Computed properties of RbZnBi (P-6m2)

This crystal was derived from RbZnAs (P-6m2; itself a constructed crystal) by replacing As by Bi.

The geometry is from r2SCAN (VASP, 450 eV cutoff) under symmetry constraints. Values from PBEsol (VASP), the machine-learned potential PET-OMat-S and LDA (GPAW) follow a separate relaxation.

Computing times, on virtual CPUs of a shared Intel Xeon server
Method | k-points | One run
r2SCAN (VASP) | 11×11×7 | not given
PBEsol (VASP) | 11×11×7 | not given
LDA (GPAW) | 11×11×7 | 73 s on 2 CPUs
SCAN (GPAW) | 11×11×7 | 4.6 min on 2 CPUs
TASK (VASP) | 11×11×7 | not given
HSE06 (VASP) | 10×10×6 | not given
PET-OMat-S | n/a | under 1 s on 1 CPU
One run is the wall time to compute the 3-atom cell from scratch, at fixed geometry with those k-points, plus any analysis of its bands, orbitals and charges, which differs between methods. HSE06 (VASP) takes its exact exchange from every second k-point along each axis.

The density of states is a broadened average over interpolated bands, and can be 20% or more from the value at the Fermi level itself.

Property | Method and value
Formation energy (eV/atom) | r2SCAN gives −0.377, PBEsol gives −0.249, PET-OMat-S gives −0.239, LDA gives −0.275
Volume per atom (Å³) | r2SCAN gives 36.31, PBEsol gives 35.37, PET-OMat-S gives 38.27, LDA gives 33.31
Bulk modulus (GPa) | PBEsol gives 23, PET-OMat-S gives 18
Density of states at E_F (states/eV per atom) | r2SCAN gives 0.06, PBEsol gives 0.06, LDA gives 0.05
Shear modulus (GPa) | PBEsol gives 14, PET-OMat-S gives 12
Debye temperature from elasticity (K) | PBEsol gives 160, PET-OMat-S gives 148
Highest phonon at Γ (cm⁻¹) | PBEsol gives 170, PET-OMat-S gives 152

It has no band gap in r2SCAN, and the states at the Fermi level are mainly Bi p. It has none in HSE06 either.

At 0 K, PBEsol finds no imaginary vibration at the zone centre.

The crystal is hexagonal (P-6m2). Its primitive cell in extended XYZ format, in Å:
3
Lattice="4.6843 0 0 -2.3422 4.0568 0 0 0 5.7315" pbc="T T T"
Zn 0 2.705 2.866
Bi 2.342 1.352 2.866
Rb 0 0 0